Relaxed structures from a DFT study of a free-standing (100) film of 6 cation layers cut from polar orthorhombic (Pca21) HfO2; polar axis c, 2×1 cell, bare

They can include metastable forms, forms that only their symmetry keeps from distorting, and reference structures, such as a clean host or a free molecule. Many lattices were held, and may come from another functional. Learned potentials proposed many of the starting structures, and made any amorphous part.

A film (24 Hf and 48 O atoms), relaxed in r2SCAN+rVV10:
72
Lattice="10.0294 0 0 0 5.0381 0 0 0 29.2" pbc="T T F"
O 2.495 2.507 6.977
O 7.509 2.507 6.977
O 0.044 0.161 7.165
O 5.059 0.161 7.165
Hf 1.308 3.787 7.91
Hf 6.323 3.787 7.91
Hf 3.735 1.336 8.087
Hf 8.749 1.336 8.087
O 4.81 2.887 8.786
O 9.825 2.887 8.786
O 2.423 0.011 9.016
O 7.437 0.011 9.016
O 2.4 2.546 9.565
O 7.415 2.546 9.565
O 4.779 0.447 9.884
O 9.794 0.447 9.884
Hf 3.713 3.813 10.492
Hf 8.728 3.813 10.492
Hf 1.326 1.313 10.804
Hf 6.34 1.313 10.804
O 0.318 3.035 11.403
O 5.333 3.035 11.403
O 2.679 0.036 11.778
O 7.694 0.036 11.778
O 2.692 2.562 12.138
O 7.707 2.562 12.138
O 0.327 0.539 12.554
O 5.341 0.539 12.554
Hf 1.346 3.818 13.125
Hf 6.361 3.818 13.125
Hf 3.7 1.307 13.446
Hf 8.715 1.307 13.446
O 4.708 3.07 14.016
O 9.723 3.07 14.016
O 2.347 0.046 14.449
O 7.362 0.046 14.449
O 2.347 2.566 14.752
O 7.362 2.566 14.752
O 4.708 0.552 15.185
O 9.723 0.552 15.185
Hf 3.7 3.827 15.754
Hf 8.714 3.827 15.754
Hf 1.346 1.3 16.076
Hf 6.361 1.3 16.076
O 0.326 3.06 16.647
O 5.341 3.06 16.647
O 2.692 0.045 17.063
O 7.707 0.045 17.063
O 2.679 2.557 17.422
O 7.694 2.557 17.422
O 0.318 0.518 17.798
O 5.332 0.518 17.798
Hf 1.326 3.835 18.397
Hf 6.341 3.835 18.397
Hf 3.713 1.297 18.708
Hf 8.728 1.297 18.708
O 4.778 2.97 19.317
O 9.793 2.97 19.317
O 2.399 0.032 19.635
O 7.413 0.032 19.635
O 2.421 2.536 20.183
O 7.436 2.536 20.183
O 4.809 0.373 20.415
O 9.823 0.374 20.415
Hf 3.734 3.86 21.113
Hf 8.748 3.86 21.113
Hf 1.307 1.273 21.29
Hf 6.322 1.273 21.29
O 0.044 2.686 22.035
O 5.058 2.686 22.035
O 2.494 5.032 22.223
O 7.509 5.032 22.223

A film (24 Hf and 48 O atoms), relaxed in r2SCAN+rVV10:
72
Lattice="10.0294 0 0 0 5.0381 0 0 0 29.3" pbc="T T F"
O 9.396 0.602 6.994
O 7.189 2.977 7.012
O 2.23 0.694 7.054
O 5.189 0.497 7.247
Hf 0.776 4.798 8.014
Hf 8.334 1.824 8.067
Hf 6.108 4.115 8.175
Hf 3.655 1.181 8.315
O 9.7 3.188 8.648
O 4.56 2.999 8.722
O 7.393 0.313 9.233
O 2.307 4.967 9.487
O 2.412 2.394 9.635
O 9.882 0.581 9.734
O 7.308 2.805 9.707
O 4.833 0.328 9.926
Hf 8.792 3.952 10.517
Hf 3.61 3.721 10.574
Hf 1.413 1.257 10.95
Hf 6.374 1.323 10.909
O 0.323 3.061 11.405
O 5.283 2.996 11.474
O 7.724 0.031 11.88
O 2.749 5.03 12.012
O 2.646 2.511 12.234
O 7.684 2.534 12.224
O 0.271 0.482 12.578
O 5.371 0.537 12.632
Hf 1.318 3.786 13.218
Hf 6.326 3.78 13.182
Hf 8.669 1.263 13.53
Hf 3.695 1.244 13.552
O 4.683 3.045 14.093
O 9.701 3.018 14.081
O 7.33 5.027 14.538
O 2.298 0.001 14.571
O 2.331 2.513 14.833
O 7.341 2.51 14.834
O 9.701 0.5 15.249
O 4.682 0.504 15.27
Hf 3.673 3.771 15.842
Hf 8.691 3.776 15.827
Hf 1.326 1.243 16.159
Hf 6.346 1.245 16.161
O 0.305 3.012 16.719
O 5.319 3.005 16.726
O 7.691 5.026 17.147
O 2.678 5.032 17.159
O 2.655 2.503 17.503
O 7.67 2.499 17.503
O 0.295 0.465 17.876
O 5.314 0.463 17.881
Hf 1.3 3.779 18.476
Hf 6.316 3.776 18.477
Hf 3.688 1.236 18.791
Hf 8.703 1.238 18.79
O 4.754 2.912 19.396
O 9.768 2.913 19.394
O 2.372 5.009 19.721
O 7.389 5.009 19.717
O 2.398 2.473 20.265
O 7.412 2.474 20.264
O 4.783 0.313 20.496
O 9.799 0.314 20.495
Hf 3.709 3.798 21.194
Hf 8.724 3.799 21.192
Hf 1.285 1.21 21.372
Hf 6.298 1.211 21.371
O 0.019 2.624 22.114
O 5.035 2.624 22.116
O 2.47 4.968 22.306
O 7.484 4.969 22.304
